Relaxed surfaces of MgZr3Pd12 (P4/mmm)

Miller indices refer to the conventional cell with roughly a = 4.0 Å, c = 16.0 Å. A slab's termination, or an adsorbate's site, needn't be the most stable one. Unless it was free, the lattice is the bulk crystal's, which may come from another functional.

A (114) slab (5 Mg, 60 Pd and 15 Zr atoms), relaxed in r2SCAN:
80
Lattice="5.6425 0 0 0 19.4977 0 0 0 24.3261" pbc="T T F"
Pd 2.821 12.959 7.549
Pd 1.401 0.832 7.568
Pd 4.241 0.832 7.568
Pd 2.821 3.242 7.579
Pd 1.399 5.685 7.564
Pd 4.244 5.685 7.564
Pd 0 8.103 7.567
Pd 1.425 10.548 7.579
Pd 4.218 10.548 7.579
Pd 1.397 15.39 7.64
Pd 4.245 15.39 7.64
Mg 2.821 17.852 7.607
Zr 0 3.204 7.658
Zr 2.821 8.129 7.675
Zr 0 13.063 7.726
Pd 0 17.839 7.664
Zr 2.821 1.543 9.769
Zr 0 6.491 9.759
Zr 2.821 11.413 9.817
Pd 0 1.624 9.868
Pd 1.408 4.047 9.869
Pd 4.234 4.047 9.869
Pd 2.821 6.484 9.871
Pd 1.411 8.912 9.879
Pd 4.231 8.912 9.879
Pd 0 11.342 9.863
Pd 1.411 13.777 9.883
Pd 4.231 13.777 9.883
Mg 0 16.216 9.872
Pd 2.821 16.233 9.879
Pd 1.415 18.678 9.868
Pd 4.227 18.678 9.868
Zr 0 19.385 12.103
Pd 1.408 2.416 12.162
Pd 4.235 2.416 12.162
Pd 0 4.85 12.163
Zr 2.821 4.85 12.163
Pd 1.408 7.285 12.164
Pd 4.235 7.285 12.164
Pd 2.821 9.72 12.169
Zr 0 9.813 12.223
Pd 1.416 12.155 12.16
Pd 4.227 12.155 12.16
Pd 0 14.599 12.163
Mg 2.821 14.599 12.163
Pd 1.416 17.043 12.166
Pd 4.227 17.043 12.166
Pd 2.821 19.478 12.157
Pd 1.411 0.789 14.447
Pd 4.231 0.789 14.447
Pd 2.821 12.965 14.447
Pd 1.411 15.421 14.443
Pd 4.231 15.421 14.443
Pd 2.821 3.216 14.455
Pd 1.408 5.654 14.457
Pd 4.234 5.654 14.457
Pd 0 8.077 14.458
Pd 1.415 10.52 14.458
Pd 4.227 10.52 14.458
Mg 0 12.982 14.454
Zr 2.821 17.785 14.509
Pd 0 17.856 14.463
Zr 0 3.209 14.567
Zr 2.821 8.157 14.557
Zr 0 16.135 16.6
Zr 2.821 1.571 16.651
Zr 0 6.497 16.668
Pd 2.821 6.458 16.747
Mg 2.821 11.346 16.719
Pd 0 11.359 16.662
Pd 1.397 13.808 16.686
Pd 4.245 13.808 16.686
Pd 1.425 18.65 16.747
Pd 4.218 18.65 16.747
Pd 0 1.597 16.759
Pd 1.399 4.015 16.762
Pd 4.244 4.015 16.762
Pd 1.401 8.868 16.758
Pd 4.241 8.868 16.758
Pd 2.821 16.238 16.777

A (001) slab (1 Mg, 12 Pd and 3 Zr atoms), relaxed in r2SCAN with the first 8 atoms held:
16
Lattice="3.9898 0 0 0 3.9898 0 0 0 28.913" pbc="T T F"
Pd 1.995 0 11.478
Pd 0 1.995 11.478
Zr 0 0 13.463
Pd 1.995 1.995 13.463
Pd 1.995 0 15.448
Pd 0 1.995 15.448
Pd 1.995 1.995 17.429
Zr 0 0 17.545
Pd 1.995 0 7.548
Pd 0 1.995 7.548
Zr 0 0 9.378
Pd 1.995 1.995 9.475
Pd 1.995 0 19.43
Pd 0 1.995 19.43
Pd 1.995 1.995 21.336
Mg 0 0 21.414

A (100) slab (3 Mg, 36 Pd and 9 Zr atoms), relaxed in r2SCAN with the first 16 atoms held:
48
Lattice="3.9898 0 0 0 15.8999 0 0 0 24.9746" pbc="T T F"
Mg 0 0 11.49
Pd 1.995 1.987 11.49
Zr 0 3.868 11.49
Pd 1.995 5.965 11.49
Zr 0 7.95 11.49
Pd 1.995 9.935 11.49
Zr 0 12.032 11.49
Pd 1.995 13.913 11.49
Pd 1.995 0 13.485
Pd 0 1.987 13.485
Pd 1.995 3.983 13.485
Pd 0 5.965 13.485
Pd 1.995 7.95 13.485
Pd 0 9.935 13.485
Pd 1.995 11.916 13.485
Pd 0 13.913 13.485
Pd 1.995 2.057 7.546
Pd 1.995 5.97 7.514
Zr 0 7.95 7.524
Pd 1.995 9.929 7.514
Pd 1.995 13.843 7.546
Mg 0 0 7.553
Zr 0 3.936 7.583
Zr 0 11.964 7.583
Pd 1.995 0 9.458
Pd 0 2.004 9.469
Pd 1.995 4.005 9.47
Pd 0 5.979 9.462
Pd 1.995 7.95 9.459
Pd 0 9.921 9.462
Pd 1.995 11.894 9.47
Pd 0 13.896 9.469
Mg 0 0 15.45
Pd 1.995 1.977 15.462
Zr 0 3.888 15.546
Pd 1.995 5.951 15.493
Pd 1.995 9.949 15.493
Zr 0 12.012 15.546
Pd 1.995 13.923 15.462
Zr 0 7.95 15.578
Pd 1.995 0 17.36
Pd 0 1.918 17.39
Pd 1.995 3.95 17.424
Pd 0 5.933 17.406
Pd 1.995 7.95 17.413
Pd 0 9.967 17.406
Pd 1.995 11.949 17.424
Pd 0 13.982 17.39

A (113) slab (5 Mg, 60 Pd and 15 Zr atoms), relaxed in r2SCAN with the first 28 atoms held:
80
Lattice="5.6425 0 0 2.8212 18.0123 0 0 0 27.1404" pbc="T T F"
Pd 1.411 4.603 11.548
Pd 4.232 4.603 11.548
Zr 2.821 2.089 11.808
Pd 5.642 2.191 11.862
Pd 4.232 17.778 12.169
Pd 7.053 17.778 12.169
Mg 2.821 15.361 12.481
Pd 5.642 15.361 12.481
Pd 4.232 12.944 12.792
Pd 7.053 12.944 12.792
Pd 2.821 10.519 13.099
Zr 5.642 10.621 13.153
Pd 1.411 8.107 13.413
Pd 4.232 8.107 13.413
Zr 2.821 5.692 13.726
Pd 5.642 5.692 13.726
Pd 1.411 3.277 14.039
Pd 4.232 3.277 14.039
Zr 5.642 0.763 14.298
Pd 2.821 0.865 14.353
Pd 4.232 16.452 14.66
Pd 7.053 16.452 14.66
Pd 2.821 14.035 14.971
Mg 5.642 14.035 14.971
Pd 4.232 11.619 15.283
Pd 7.053 11.619 15.283
Pd 5.642 9.193 15.59
Zr 2.821 9.295 15.644
Mg 2.821 17.952 7.639
Pd 5.642 17.886 7.694
Pd 4.231 15.519 7.896
Pd 7.054 15.519 7.896
Pd 2.821 13.122 8.111
Zr 5.642 13.243 8.276
Pd 4.217 10.745 8.456
Pd 7.068 10.745 8.456
Pd 5.642 8.325 8.75
Zr 2.821 8.363 8.854
Pd 1.399 5.93 9.053
Pd 4.244 5.93 9.053
Pd 2.821 3.518 9.395
Zr 5.642 3.465 9.452
Pd 1.391 1.153 9.63
Pd 4.251 1.153 9.63
Pd 2.821 16.693 10.017
Mg 5.642 16.653 10.017
Pd 4.231 14.244 10.329
Pd 7.054 14.244 10.329
Pd 5.642 11.826 10.62
Zr 2.821 11.901 10.573
Pd 4.231 9.42 10.939
Pd 7.054 9.42 10.939
Zr 5.642 7.004 11.13
Pd 2.821 7.016 11.242
Pd 1.408 6.788 15.895
Pd 4.234 6.788 15.895
Pd 2.821 4.369 16.208
Zr 5.642 4.38 16.319
Pd 1.411 1.963 16.514
Pd 4.231 1.963 16.514
Pd 2.821 17.565 16.83
Zr 5.642 17.489 16.875
Pd 4.236 15.13 17.11
Pd 7.049 15.13 17.11
Pd 5.642 12.691 17.431
Mg 2.821 12.71 17.477
Pd 4.244 10.25 17.775
Pd 7.041 10.25 17.775
Zr 5.642 7.901 17.983
Pd 2.821 7.871 18.053
Pd 1.4 5.457 18.392
Pd 4.243 5.457 18.392
Zr 2.821 3.02 18.6
Pd 5.642 3.063 18.699
Pd 1.424 0.641 18.993
Pd 4.218 0.641 18.993
Zr 2.821 16.129 19.16
Pd 5.642 16.29 19.332
Pd 4.22 13.913 19.528
Pd 7.065 13.913 19.528

A (116) slab (6 Mg, 72 Pd and 18 Zr atoms), relaxed in r2SCAN with the first 40 atoms held:
96
Lattice="5.6425 0 0 0 23.2239 0 0 0 28.0383" pbc="T T F"
Pd 1.411 9.886 11.844
Pd 4.232 9.886 11.844
Pd 1.411 21.5 11.846
Pd 4.232 21.5 11.846
Zr 2.821 0.592 12.251
Pd 0 0.671 12.335
Pd 2.821 12.271 12.323
Zr 0 12.35 12.407
Pd 1.411 3.056 12.814
Pd 4.232 3.056 12.814
Pd 1.411 14.666 12.812
Pd 4.232 14.666 12.812
Zr 0 5.443 13.295
Pd 2.821 5.443 13.295
Pd 0 17.055 13.295
Mg 2.821 17.055 13.295
Pd 1.411 7.83 13.776
Pd 4.232 7.83 13.776
Pd 1.411 19.443 13.777
Pd 4.232 19.443 13.777
Zr 0 21.76 14.183
Pd 0 10.215 14.254
Zr 2.821 10.294 14.338
Pd 2.821 21.838 14.267
Pd 1.411 0.999 14.745
Pd 4.232 0.999 14.745
Pd 1.411 12.61 14.744
Pd 4.232 12.61 14.744
Pd 0 3.386 15.226
Zr 2.821 3.386 15.226
Mg 0 14.998 15.226
Pd 2.821 14.998 15.226
Pd 1.411 5.774 15.707
Pd 4.232 5.774 15.707
Pd 1.411 17.387 15.709
Pd 4.232 17.387 15.709
Zr 2.821 19.703 16.114
Pd 2.821 8.158 16.186
Pd 0 19.782 16.198
Zr 0 8.237 16.27
Mg 0 0.017 7.632
Pd 2.821 0.032 7.671
Pd 1.414 2.451 7.993
Pd 4.229 2.451 7.993
Pd 0 4.799 8.48
Zr 2.821 4.756 8.556
Pd 1.422 7.193 8.947
Pd 4.22 7.193 8.947
Pd 2.821 9.564 9.425
Mg 2.821 21.147 9.435
Zr 0 9.569 9.533
Pd 0 21.239 9.487
Pd 1.409 0.355 9.942
Pd 4.234 0.355 9.942
Pd 1.388 11.952 9.959
Pd 4.254 11.952 9.959
Zr 0 2.702 10.283
Pd 2.821 2.746 10.404
Pd 0 14.307 10.401
Zr 2.821 14.38 10.551
Pd 1.414 5.122 10.887
Pd 4.229 5.122 10.887
Pd 1.431 16.685 10.936
Pd 4.211 16.685 10.936
Zr 2.821 7.548 11.253
Mg 0 19.106 11.295
Pd 2.821 19.108 11.336
Pd 0 7.507 11.368
Pd 1.422 10.564 16.684
Pd 4.22 10.564 16.684
Pd 1.411 22.165 16.657
Pd 4.231 22.165 16.657
Pd 2.821 1.315 17.148
Pd 0 12.999 17.08
Mg 2.821 12.964 17.137
Zr 0 1.27 17.258
Pd 1.409 3.697 17.624
Pd 4.234 3.697 17.624
Pd 1.398 15.378 17.591
Pd 4.245 15.378 17.591
Zr 0 17.675 17.967
Pd 0 6.09 18.128
Pd 2.821 17.753 18.119
Zr 2.821 6.131 18.208
Pd 1.414 8.432 18.565
Pd 4.229 8.432 18.565
Pd 1.433 20.103 18.558
Pd 4.21 20.103 18.558
Zr 2.821 22.468 18.975
Pd 0 22.482 19.083
Pd 1.402 1.616 19.57
Pd 4.24 1.616 19.57
Zr 0 4.042 19.941
Pd 2.821 3.983 20.043
Pd 1.396 6.281 20.495
Pd 4.246 6.281 20.495

A (215) slab (7 Mg, 84 Pd and 21 Zr atoms), relaxed in r2SCAN with the first 40 atoms held:
112
Lattice="8.9216 0 0 0 18.2319 0 0 0 25.6937" pbc="T T F"
Mg 0 4.366 10.997
Pd 4.461 13.482 10.997
Pd 1.784 2.196 11.191
Pd 6.245 11.314 11.19
Zr 3.569 0.119 11.334
Pd 8.029 9.149 11.382
Pd 0.892 6.972 11.581
Pd 5.353 16.086 11.582
Pd 2.676 4.802 11.775
Zr 7.137 13.918 11.775
Pd 4.461 2.633 11.969
Pd 0 11.751 11.968
Pd 6.245 0.455 12.168
Zr 1.784 9.486 12.216
Pd 3.569 7.408 12.359
Pd 8.029 16.522 12.36
Mg 5.353 5.239 12.553
Pd 0.892 14.355 12.553
Pd 7.137 3.069 12.747
Pd 2.676 12.187 12.746
Zr 0 0.992 12.89
Pd 4.461 10.022 12.938
Pd 6.245 7.845 13.137
Pd 1.784 16.959 13.138
Pd 8.029 5.675 13.331
Zr 3.569 14.791 13.331
Pd 0.892 3.506 13.525
Pd 5.353 12.624 13.524
Pd 2.676 1.328 13.724
Zr 7.137 10.359 13.772
Pd 0 8.281 13.915
Pd 4.461 17.395 13.916
Mg 1.784 6.112 14.109
Pd 6.245 15.228 14.109
Pd 3.569 3.943 14.303
Pd 8.029 13.06 14.302
Zr 5.353 1.865 14.446
Pd 0.892 10.896 14.494
Pd 2.676 8.718 14.693
Pd 7.137 17.832 14.694
Pd 8.069 16.106 7.643
Pd 5.367 4.886 7.831
Zr 3.678 6.891 7.787
Pd 0.961 13.972 7.786
Mg 7.179 2.666 8.035
Pd 2.783 11.779 7.964
Pd 4.47 9.525 8.133
Pd 0.014 0.469 8.156
Pd 6.274 7.446 8.259
Zr 1.736 16.503 8.414
Pd 3.58 14.371 8.473
Pd 8.067 5.261 8.551
Pd 0.879 3.086 8.754
Zr 5.308 12.153 8.78
Pd 2.676 0.852 8.875
Pd 7.117 10.006 8.866
Pd 4.465 16.954 9.071
Pd 1.802 5.685 9.162
Zr 8.873 7.76 9.183
Pd 6.236 14.747 9.249
Mg 3.575 3.502 9.384
Pd 8 12.613 9.436
Pd 5.364 1.316 9.597
Pd 2.609 8.28 9.746
Pd 0.885 10.424 9.653
Zr 7.127 17.473 9.774
Pd 4.436 6.097 10.09
Pd 8.891 15.201 10.055
Pd 6.233 3.92 10.237
Zr 1.804 13.041 10.152
Pd 8.013 1.755 10.43
Pd 3.548 10.846 10.431
Zr 5.377 8.658 10.577
Pd 0.886 17.81 10.633
Pd 7.132 6.546 10.825
Pd 2.679 15.659 10.82
Pd 4.447 6.547 14.864
Pd 6.247 4.372 15.042
Zr 8.873 15.654 14.979
Pd 1.783 13.505 15.073
Pd 8.038 2.205 15.266
Zr 3.561 11.252 15.335
Pd 5.372 9.172 15.43
Pd 0.905 0.046 15.455
Mg 7.126 6.96 15.627
Pd 2.69 16.108 15.629
Pd 4.481 13.93 15.838
Pd 0.05 4.774 15.866
Zr 1.807 2.732 16.024
Pd 6.286 11.776 16.084
Pd 3.552 0.459 16.331
Pd 8.032 9.616 16.298
Pd 0.921 7.398 16.4
Zr 5.37 16.552 16.428
Pd 2.678 5.222 16.588
Zr 0.021 12.146 16.73
Pd 7.14 14.395 16.657
Pd 4.47 3.033 16.817
Pd 6.215 0.922 16.982
Pd 1.747 10.038 17.004
Mg 3.544 7.84 17.169
Pd 8.043 16.977 17.244
Pd 5.351 5.635 17.331
Zr 7.113 3.66 17.405
Pd 0.849 14.824 17.413
Pd 2.61 12.621 17.538
Pd 0.016 1.361 17.689
Pd 4.431 10.399 17.667
Pd 6.153 8.204 17.807
Zr 1.805 17.374 17.783
Pd 7.985 6.035 18.026
Pd 3.513 15.311 18.055

A (214) slab (7 Mg, 84 Pd and 21 Zr atoms), relaxed in r2SCAN with the first 48 atoms held:
112
Lattice="8.9216 0 0 3.5686 17.4284 0 0 0 25.6281" pbc="T T F"
Pd 8.922 0.014 10.799
Mg 7.137 2.192 10.799
Pd 5.353 4.37 10.8
Zr 3.569 6.452 10.843
Pd 10.706 8.73 10.798
Zr 8.922 10.906 10.799
Pd 7.137 13.082 10.8
Zr 5.353 15.361 10.756
Pd 2.676 0.379 11.613
Pd 0.892 2.557 11.613
Pd 8.029 4.736 11.613
Pd 6.245 6.922 11.61
Pd 4.461 9.096 11.612
Pd 2.676 11.272 11.613
Pd 9.814 13.448 11.614
Pd 8.029 15.621 11.617
Pd 5.353 0.745 12.427
Mg 3.569 2.923 12.427
Pd 1.784 5.101 12.427
Pd 7.137 9.461 12.426
Zr 5.353 11.637 12.427
Pd 3.569 13.813 12.428
Zr 10.706 16.091 12.384
Zr 8.922 7.183 12.471
Pd 8.029 1.11 13.241
Pd 6.245 3.288 13.241
Pd 4.461 5.466 13.241
Pd 2.676 7.653 13.238
Pd 9.814 9.826 13.24
Pd 8.029 12.002 13.241
Pd 6.245 14.179 13.242
Pd 4.461 16.352 13.245
Zr 7.137 16.822 14.011
Pd 1.784 1.475 14.055
Mg 8.922 3.654 14.055
Pd 7.137 5.832 14.055
Zr 5.353 7.913 14.099
Pd 3.569 10.192 14.054
Zr 10.706 12.368 14.055
Pd 8.922 14.544 14.056
Pd 4.461 1.841 14.869
Pd 2.676 4.019 14.869
Pd 9.814 6.197 14.869
Pd 8.029 8.384 14.865
Pd 6.245 10.557 14.868
Pd 4.461 12.733 14.869
Pd 11.598 14.909 14.87
Pd 9.814 17.082 14.872
Mg 5.377 0.774 7.697
Pd 3.584 3.022 7.68
Pd 8.907 7.267 7.669
Zr 7.126 9.437 7.743
Pd 5.366 11.618 7.653
Zr 3.566 13.845 7.731
Pd 10.724 15.962 7.658
Zr 1.829 5.004 7.787
Pd 6.281 3.31 8.43
Pd 4.463 5.529 8.38
Pd 2.693 7.617 8.405
Pd 9.789 9.835 8.391
Pd 8.053 11.966 8.396
Pd 6.225 14.162 8.375
Pd 4.462 16.296 8.363
Pd 8.009 1.118 8.452
Mg 1.8 1.47 9.123
Pd 8.945 3.657 9.107
Pd 5.37 8.03 9.098
Zr 3.569 10.169 9.122
Pd 10.725 12.368 9.071
Pd 7.152 16.682 9.121
Zr 7.131 5.743 9.2
Zr 8.904 14.609 9.158
Pd 4.45 1.807 9.993
Pd 2.657 3.99 10.029
Pd 9.8 6.18 9.997
Pd 8.01 8.36 10.014
Pd 6.23 10.528 10.014
Pd 4.437 12.706 10.001
Pd 11.579 14.864 10.006
Pd 9.792 17.059 9.997
Pd 7.176 2.227 15.645
Pd 3.591 6.581 15.645
Zr 8.927 0.103 15.694
Mg 5.347 4.365 15.651
Zr 1.781 8.664 15.743
Pd 8.951 10.944 15.667
Pd 5.39 15.301 15.657
Zr 7.125 13.096 15.758
Pd 2.711 0.376 16.528
Pd 0.911 2.572 16.478
Pd 8.069 4.751 16.47
Pd 6.25 6.952 16.543
Pd 4.492 9.116 16.519
Pd 2.683 11.314 16.504
Pd 9.843 13.461 16.51
Pd 8.039 15.663 16.492
Zr 5.389 0.875 17.163
Zr 7.183 9.457 17.198
Zr 3.63 13.875 17.201
Pd 3.583 2.906 17.252
Mg 1.77 5.093 17.264
Pd 8.888 7.297 17.289
Pd 5.337 11.641 17.307
Pd 10.707 15.998 17.286
Pd 4.391 5.422 17.934
Pd 7.943 1.079 18.04
Pd 6.207 3.276 17.969
Pd 2.65 7.592 17.989
Pd 9.777 9.818 18.016
Pd 7.967 11.943 18.032
Pd 6.182 14.157 18.037
Pd 4.406 16.323 18.011

A (112) slab (4 Mg, 48 Pd and 12 Zr atoms), relaxed in r2SCAN:
64
Lattice="5.6425 0 0 0 16.8715 0 0 0 25.6409" pbc="T T F"
Pd 0 10.251 7.583
Zr 2.821 10.263 7.775
Pd 1.396 7.948 8.197
Pd 4.246 7.948 8.197
Pd 1.429 16.353 8.297
Pd 4.214 16.353 8.297
Pd 2.821 5.609 8.84
Mg 2.821 14.029 8.84
Pd 0 14.009 8.939
Zr 0 5.63 8.971
Pd 1.414 3.281 9.472
Pd 4.228 3.281 9.472
Pd 1.424 11.728 9.452
Pd 4.218 11.728 9.452
Zr 2.821 0.848 10.133
Pd 0 0.963 10.139
Zr 0 9.411 10.133
Pd 2.821 9.343 10.204
Pd 1.417 15.438 10.842
Pd 4.225 15.438 10.842
Pd 1.409 7.005 10.856
Pd 4.233 7.005 10.856
Zr 2.821 4.628 11.377
Pd 0 4.66 11.509
Mg 0 13.09 11.531
Pd 2.821 13.085 11.494
Pd 1.406 2.326 12.151
Pd 4.237 2.326 12.151
Pd 1.403 10.739 12.156
Pd 4.239 10.739 12.156
Zr 0 16.772 12.702
Pd 0 8.394 12.834
Pd 2.821 16.857 12.807
Zr 2.821 8.479 12.938
Pd 1.415 6.054 13.49
Pd 4.227 6.054 13.49
Pd 1.418 14.512 13.485
Pd 4.225 14.512 13.485
Pd 2.821 3.72 14.132
Pd 0 12.166 14.147
Mg 2.821 12.161 14.11
Zr 0 3.751 14.264
Pd 1.412 1.375 14.785
Pd 4.23 1.375 14.785
Pd 1.404 9.813 14.799
Pd 4.239 9.813 14.799
Pd 0 15.908 15.437
Pd 2.821 7.416 15.502
Zr 0 7.531 15.508
Zr 2.821 15.84 15.508
Pd 1.407 5.099 16.169
Pd 4.236 5.099 16.169
Pd 1.397 13.523 16.189
Pd 4.245 13.523 16.189
Zr 2.821 2.749 16.67
Pd 2.821 11.242 16.702
Pd 0 2.771 16.801
Mg 0 11.222 16.8
Pd 1.392 8.898 17.343
Pd 4.25 8.898 17.343
Pd 1.425 0.432 17.444
Pd 4.218 0.432 17.444
Zr 0 14.988 17.865
Pd 2.821 15 18.057

A (213) slab (7 Mg, 84 Pd and 21 Zr atoms), relaxed in r2SCAN with the first 41 atoms held:
112
Lattice="8.9216 0 0 -1.7843 16.7768 0 0 0 26.6258" pbc="T T F"
Zr 7.137 5.374 11.339
Pd 6.245 13.856 11.308
Pd 5.353 7.646 11.515
Pd 4.461 16.032 11.516
Pd 4.461 1.423 11.728
Zr 3.569 9.812 11.728
Pd 2.676 3.591 11.939
Pd 1.784 11.977 11.94
Pd 0.892 5.768 12.148
Zr 0 14.249 12.116
Pd 8.029 7.931 12.361
Pd 7.137 16.317 12.362
Mg 7.137 1.708 12.573
Pd 6.245 10.096 12.573
Pd 5.353 3.876 12.785
Pd 4.461 12.262 12.785
Zr 3.569 5.943 13.03
Pd 2.676 14.425 12.999
Pd 1.784 8.215 13.206
Pd 0.892 16.602 13.207
Pd 0.892 1.993 13.419
Zr 0 10.381 13.419
Pd 8.029 4.16 13.63
Pd 7.137 12.547 13.631
Pd 6.245 6.337 13.839
Zr 5.353 14.819 13.807
Pd 5.353 0.11 14.053
Pd 4.461 8.5 14.052
Mg 3.569 2.277 14.264
Pd 2.676 10.666 14.264
Pd 1.784 4.445 14.476
Pd 0.892 12.831 14.476
Zr 0 6.513 14.721
Pd -0.892 14.994 14.69
Pd 8.029 0.394 14.898
Pd 7.137 8.785 14.898
Pd 6.245 2.562 15.11
Zr 5.353 10.95 15.11
Pd 4.461 4.73 15.321
Pd 3.569 13.116 15.322
Zr 1.784 15.388 15.498
Pd -0.817 8.408 7.622
Mg 0.065 0.052 7.702
Pd 6.31 10.629 7.817
Pd 7.152 2.242 7.863
Pd 4.485 12.742 8.044
Zr 5.415 4.249 8.157
Pd 3.535 6.475 8.252
Pd 2.687 14.955 8.278
Pd 2.662 0.331 8.502
Zr 1.703 8.681 8.508
Pd 0.93 2.501 8.64
Pd 0.012 10.856 8.572
Pd 8.033 4.676 8.777
Zr 7.078 13.032 8.868
Pd 5.405 15.202 8.926
Pd 6.248 6.751 8.97
Mg 5.376 0.585 9.153
Pd 4.428 8.96 9.172
Pd 3.605 2.782 9.332
Pd 2.672 11.083 9.388
Zr 1.786 4.838 9.646
Pd 0.876 13.278 9.606
Pd 0.034 7.034 9.808
Pd -0.887 15.411 9.768
Zr 7.153 9.265 9.979
Pd 8.038 0.84 10.062
Pd 6.229 3.005 10.291
Pd 5.322 11.386 10.261
Zr 3.566 13.68 10.413
Pd 4.454 5.192 10.474
Pd 2.672 7.364 10.697
Pd 1.766 15.745 10.701
Mg 1.774 1.149 10.903
Pd 0.889 9.527 10.908
Pd 0.004 3.319 11.106
Pd -0.893 11.707 11.109
Pd 2.67 6.901 15.518
Pd 1.784 0.678 15.725
Pd 0.895 9.069 15.727
Mg 0.006 2.835 15.919
Pd -0.891 11.244 15.928
Pd 7.163 5.028 16.135
Pd 6.254 13.403 16.148
Zr 5.349 7.082 16.424
Pd 4.469 15.573 16.363
Pd 4.465 0.991 16.538
Pd 3.591 9.389 16.572
Pd 2.67 3.145 16.773
Zr 1.761 11.526 16.859
Pd 0.884 5.328 17.063
Pd -0.029 13.654 17.084
Zr 7.145 15.935 17.193
Pd 8.062 7.487 17.252
Pd 7.098 1.199 17.504
Pd 6.25 9.678 17.457
Mg 5.349 3.403 17.66
Pd 4.503 11.81 17.676
Pd 3.529 5.578 17.85
Pd 2.659 13.994 17.823
Zr 1.837 7.718 17.933
Pd 0.878 16.066 18.039
Pd 0.846 1.467 18.169
Pd -0.028 9.985 18.238
Pd 7.978 3.645 18.289
Zr 7.159 12.079 18.304
Pd 6.227 5.83 18.562
Pd 5.373 14.305 18.589
Zr 3.499 16.541 18.682
Pd 4.417 8.017 18.794
Pd 3.583 1.696 18.973
Pd 2.598 10.146 18.985

A (117) slab (6 Mg, 72 Pd and 18 Zr atoms), relaxed in r2SCAN with the first 44 atoms held:
96
Lattice="5.6425 0 0 2.8212 25.3539 0 0 0 28.491" pbc="T T F"
Zr 2.821 7.183 11.923
Pd 5.642 7.183 11.923
Pd 4.232 16.416 12.145
Pd 7.053 16.416 12.145
Zr 2.821 0.228 12.282
Pd 5.642 0.301 12.372
Pd 1.411 9.527 12.585
Pd 4.232 9.527 12.585
Pd 2.821 18.761 12.808
Mg 5.642 18.761 12.808
Pd 1.411 2.642 13.031
Pd 4.232 2.642 13.031
Pd 2.821 11.868 13.243
Zr 5.642 11.94 13.333
Pd 4.232 21.106 13.471
Pd 7.053 21.106 13.471
Pd 2.821 4.986 13.692
Zr 5.642 4.986 13.692
Pd 4.232 14.219 13.914
Pd 7.053 14.219 13.914
Zr 2.821 23.385 14.052
Pd 5.642 23.457 14.141
Pd 1.411 7.329 14.354
Pd 4.232 7.329 14.354
Mg 2.821 16.564 14.577
Pd 5.642 16.564 14.577
Pd 1.411 0.445 14.8
Pd 4.232 0.445 14.8
Pd 5.642 9.671 15.013
Zr 2.821 9.743 15.102
Pd 4.232 18.909 15.24
Pd 7.053 18.909 15.24
Zr 2.821 2.788 15.462
Pd 5.642 2.788 15.462
Pd 1.411 12.021 15.683
Pd 4.232 12.021 15.683
Zr 5.642 21.187 15.821
Pd 2.821 21.259 15.911
Pd 1.411 5.132 16.123
Pd 4.232 5.132 16.123
Pd 2.821 14.366 16.346
Mg 5.642 14.366 16.346
Pd 4.232 23.601 16.57
Pd 7.053 23.601 16.57
Mg 2.821 25.344 7.641
Pd 2.821 0.021 7.669
Pd 1.413 2.402 8.177
Pd 4.23 2.402 8.177
Pd 5.642 4.706 8.849
Zr 2.821 4.659 8.916
Mg 5.642 23.149 9.266
Pd 2.821 23.192 9.349
Pd 1.431 7.05 9.53
Pd 4.211 7.05 9.53
Pd 1.408 0.158 9.96
Pd 4.234 0.158 9.96
Pd 2.821 9.361 10.185
Zr 5.642 9.381 10.263
Zr 5.642 2.47 10.476
Pd 2.821 2.508 10.603
Pd 1.388 11.731 10.867
Pd 4.255 11.731 10.867
Mg 2.821 20.916 11.048
Pd 5.642 21.02 11.085
Pd 1.412 4.835 11.27
Pd 4.23 4.835 11.27
Pd 5.642 14.05 11.499
Zr 2.821 14.14 11.651
Pd 4.232 23.299 11.704
Pd 7.053 23.299 11.704
Pd 2.821 7.48 16.802
Zr 5.642 7.559 16.865
Pd 4.214 16.742 16.954
Pd 7.071 16.742 16.954
Pd 2.821 0.575 17.219
Zr 5.642 0.52 17.332
Pd 1.413 9.787 17.413
Pd 4.23 9.787 17.413
Zr 2.821 19.006 17.514
Pd 5.642 19.077 17.656
Pd 1.409 2.913 17.874
Pd 4.233 2.913 17.874
Pd 4.254 21.388 18.288
Pd 7.031 21.388 18.288
Zr 2.821 5.287 18.647
Pd 5.642 5.259 18.561
Zr 5.642 23.724 18.894
Pd 2.821 23.725 19.002
Pd 1.413 7.556 19.18
Pd 4.229 7.556 19.18
Pd 1.402 0.689 19.659
Pd 4.24 0.689 19.659
Zr 5.642 3.076 20.211
Pd 2.821 3.013 20.311
Pd 1.396 5.268 20.937
Pd 4.246 5.268 20.937
